Relaxed structures: Fddd TiSi2(010) on R-3 ZnSnF6(01-12)

4 cells of TiSi2(010) on 3 of ZnSnF6(01-12), with [101] along [2-1-10]; the film is strained by +2.9% and −1.6% in the plane and +0.0% along its normal. The learned potential PET-MAD placed the film on the substrate, for up to three pairs of terminations. DFT then relaxed up to 6 Å on each side of the interface, with the rest of the substrate held and the rest of the film rigid, and the same atoms of each slab alone.

The interface (90 F, 48 Si, 15 Sn, 24 Ti and 15 Zn atoms), relaxed in r2SCAN+rVV10:
192
Lattice="5 0 0 0 16.4543 0 0 0 44.8" pbc="T T F"
F 3.209 4.758 6.963
F 3.209 10.243 6.963
F 3.209 15.728 6.963
F 1.49 2.898 8.214
F 1.49 8.383 8.214
F 1.49 13.868 8.214
F 0.847 0.159 8.271
F 0.847 5.644 8.271
F 0.847 11.128 8.271
Sn 2.477 4.571 8.706
Sn 2.477 10.056 8.706
Sn 2.477 15.54 8.706
Zn 0.012 1.805 8.907
Zn 0.012 7.29 8.907
Zn 0.012 12.774 8.907
F 3.369 0.788 9.3
F 4.037 3.456 9.288
F 3.369 6.272 9.3
F 4.037 8.941 9.288
F 3.369 11.757 9.3
F 4.037 14.426 9.288
F 1.826 4.374 10.579
F 1.826 9.859 10.579
F 1.826 15.344 10.579
F 0.788 1.616 10.722
F 0.788 7.101 10.722
F 0.788 12.585 10.722
F 3.407 2.421 11.96
F 4.126 5.192 11.955
F 3.407 7.906 11.96
F 4.126 10.677 11.955
F 3.407 13.39 11.96
F 4.126 16.162 11.955
Sn 0 1.39 12.511
Zn 2.5 4.132 12.511
Sn 0 6.875 12.511
Zn 2.5 9.617 12.511
Sn 0 12.359 12.511
Zn 2.5 15.102 12.511
F 1.609 0.372 13.053
F 0.87 3.082 13.058
F 1.609 5.856 13.053
F 0.87 8.567 13.058
F 1.609 11.341 13.053
F 0.87 14.052 13.058
F 4.261 1.165 14.334
F 4.261 6.649 14.334
F 4.261 12.134 14.334
F 3.239 3.894 14.37
F 3.239 9.379 14.37
F 3.239 14.864 14.37
F 1.63 1.977 15.646
F 1.63 7.462 15.646
F 1.63 12.946 15.646
F 0.891 4.687 15.651
F 0.891 10.172 15.651
F 0.891 15.657 15.651
Zn 0 0.927 16.193
Sn 2.5 3.669 16.193
Zn 0 6.411 16.193
Sn 2.5 9.154 16.193
Zn 0 11.896 16.193
Sn 2.5 14.638 16.193
F 4.109 2.651 16.735
F 3.37 5.361 16.74
F 4.109 8.136 16.735
F 3.37 10.846 16.74
F 4.109 13.62 16.735
F 3.37 16.331 16.74
F 1.761 3.444 18.016
F 1.761 8.928 18.016
F 1.761 14.413 18.016
F 0.739 0.689 18.052
F 0.739 6.173 18.052
F 0.739 11.658 18.052
F 3.391 1.481 19.333
F 4.13 4.256 19.328
F 3.391 6.966 19.333
F 4.13 9.741 19.328
F 3.391 12.451 19.333
F 4.13 15.226 19.328
Zn 2.482 8.711 19.838
Sn 4.983 0.451 19.868
Zn 2.488 3.191 19.853
Sn 0 5.944 19.86
Sn 4.989 11.442 19.873
Zn 2.486 14.168 19.905
F 0.862 2.138 20.421
F 1.61 4.92 20.4
F 0.876 7.612 20.437
F 1.586 10.411 20.403
F 0.829 13.145 20.366
F 1.583 15.93 20.434
F 4.179 0.358 21.689
F 3.163 2.85 21.721
F 4.338 5.649 21.698
F 3.207 8.605 21.668
F 4.307 11.188 21.702
F 3.136 14.044 21.727
F 0.766 3.602 22.929
F 1.676 12.152 22.906
F 0.426 14.716 22.944
F 1.858 6.639 23.111
F 1.533 0.924 23.32
Sn 2.401 2.683 23.518
Zn 0.144 5.482 23.503
F 1.129 9.414 23.507
Zn 4.78 16.362 23.534
Sn 2.747 8.335 23.553
Zn 0.113 11.239 23.555
F 4.462 7.423 23.657
Sn 2.419 13.918 23.658
F 3.192 4.391 23.976
F 3.957 1.632 24.178
F 3.652 9.974 24.157
F 4.014 12.623 24.297
F 1.685 2.711 25.439
F 1.121 11.569 25.45
F 4.253 15.633 25.368
F 2.724 7.863 25.557
Si 0.096 5.459 25.845
Si 3.686 10.561 26.971
Si 1.463 16.428 26.981
Ti 3.79 7.367 27.249
Ti 3.873 15.66 27.247
Ti 1.236 3.386 27.273
Si 3.575 4.559 27.31
Ti 1.276 11.505 27.29
Si 1.612 6.043 27.446
Si 2.549 13.614 28.075
Si 4.987 1.294 28.247
Si 0.166 9.372 28.272
Si 0.054 13.592 28.621
Si 2.598 1.221 28.662
Si 2.513 9.472 28.716
Si 0.009 5.365 28.975
Ti 3.83 3.24 29.517
Ti 1.263 7.453 29.547
Ti 3.824 11.55 29.49
Ti 1.29 15.622 29.519
Si 1.334 3.33 30.114
Si 3.757 7.389 30.126
Si 1.314 11.526 30.145
Si 3.801 15.643 30.124
Si 2.553 13.589 30.717
Si 0.07 1.24 30.8
Si 2.543 5.354 30.832
Si 0.031 9.484 30.812
Ti 2.558 1.24 31.414
Ti 2.539 9.471 31.433
Ti 0.049 13.582 31.418
Ti 0.042 5.358 31.496
Si 3.798 3.3 32.257
Si 1.298 7.413 32.257
Si 3.798 11.527 32.257
Si 1.298 15.64 32.257
Si 1.296 3.299 32.821
Si 3.796 7.413 32.821
Si 1.296 11.526 32.821
Si 3.796 15.64 32.821
Ti 0.047 1.243 33.598
Ti 2.547 5.357 33.598
Ti 0.047 9.47 33.598
Ti 2.547 13.584 33.598
Si 2.543 1.241 34.212
Si 0.043 5.355 34.212
Si 2.543 9.468 34.212
Si 0.043 13.582 34.212
Si 3.797 3.287 34.883
Si 1.297 7.4 34.883
Si 3.797 11.514 34.883
Si 1.297 15.627 34.883
Ti 1.303 3.298 35.563
Ti 3.803 7.411 35.563
Ti 1.303 11.525 35.563
Ti 3.803 15.638 35.563
Si 0.033 1.235 36.395
Si 2.533 5.348 36.395
Si 0.033 9.462 36.395
Si 2.533 13.575 36.395
Si 2.63 1.203 36.702
Si 0.13 5.316 36.702
Si 2.63 9.43 36.702
Si 0.13 13.543 36.702
Ti 3.768 3.304 37.619
Ti 1.268 7.418 37.619
Ti 3.768 11.531 37.619
Ti 1.268 15.645 37.619
Si 1.221 2.421 38.167
Si 3.721 6.535 38.167
Si 1.221 10.648 38.167
Si 3.721 14.762 38.167

The strained slab of Fddd TiSi2(010) alone (48 Si and 24 Ti atoms), relaxed in r2SCAN+rVV10:
72
Lattice="5 0 0 0 16.4543 0 0 0 25.6" pbc="T T F"
Si 3.507 3.081 7.185
Si 1.007 7.194 7.185
Si 3.507 11.308 7.185
Si 1.007 15.421 7.185
Ti 1.042 3.379 7.69
Ti 3.542 7.492 7.69
Ti 1.042 11.606 7.69
Ti 3.542 15.72 7.69
Si 4.891 1.276 8.412
Si 2.391 5.39 8.412
Si 4.891 9.503 8.412
Si 2.391 13.617 8.412
Si 2.367 1.367 8.808
Si 4.867 5.48 8.808
Si 2.367 9.594 8.808
Si 4.867 13.707 8.808
Ti 3.634 3.408 9.807
Ti 1.134 7.521 9.807
Ti 3.634 11.635 9.807
Ti 1.134 15.748 9.807
Si 1.131 3.386 10.407
Si 3.631 7.5 10.407
Si 1.131 11.613 10.407
Si 3.631 15.727 10.407
Si 4.882 1.338 11.063
Si 2.382 5.451 11.063
Si 4.882 9.565 11.063
Si 2.382 13.678 11.063
Ti 2.387 1.346 11.68
Ti 4.887 5.459 11.68
Ti 2.387 9.573 11.68
Ti 4.887 13.686 11.68
Si 3.636 3.403 12.521
Si 1.136 7.516 12.521
Si 3.636 11.63 12.521
Si 1.136 15.743 12.521
Si 1.134 3.402 13.085
Si 3.634 7.516 13.085
Si 1.134 11.629 13.085
Si 3.634 15.743 13.085
Ti 4.885 1.346 13.861
Ti 2.385 5.46 13.861
Ti 4.885 9.573 13.861
Ti 2.385 13.687 13.861
Si 2.381 1.344 14.476
Si 4.881 5.458 14.476
Si 2.381 9.571 14.476
Si 4.881 13.685 14.476
Si 3.635 3.389 15.147
Si 1.135 7.503 15.147
Si 3.635 11.617 15.147
Si 1.135 15.73 15.147
Ti 1.141 3.4 15.826
Ti 3.641 7.514 15.826
Ti 1.141 11.628 15.826
Ti 3.641 15.741 15.826
Si 4.871 1.338 16.658
Si 2.371 5.451 16.658
Si 4.871 9.565 16.658
Si 2.371 13.678 16.658
Si 2.468 1.306 16.966
Si 4.968 5.419 16.966
Si 2.468 9.533 16.966
Si 4.968 13.646 16.966
Ti 3.606 3.407 17.883
Ti 1.106 7.52 17.883
Ti 3.606 11.634 17.883
Ti 1.106 15.748 17.883
Si 1.059 2.524 18.43
Si 3.559 6.638 18.43
Si 1.059 10.751 18.43
Si 3.559 14.865 18.43
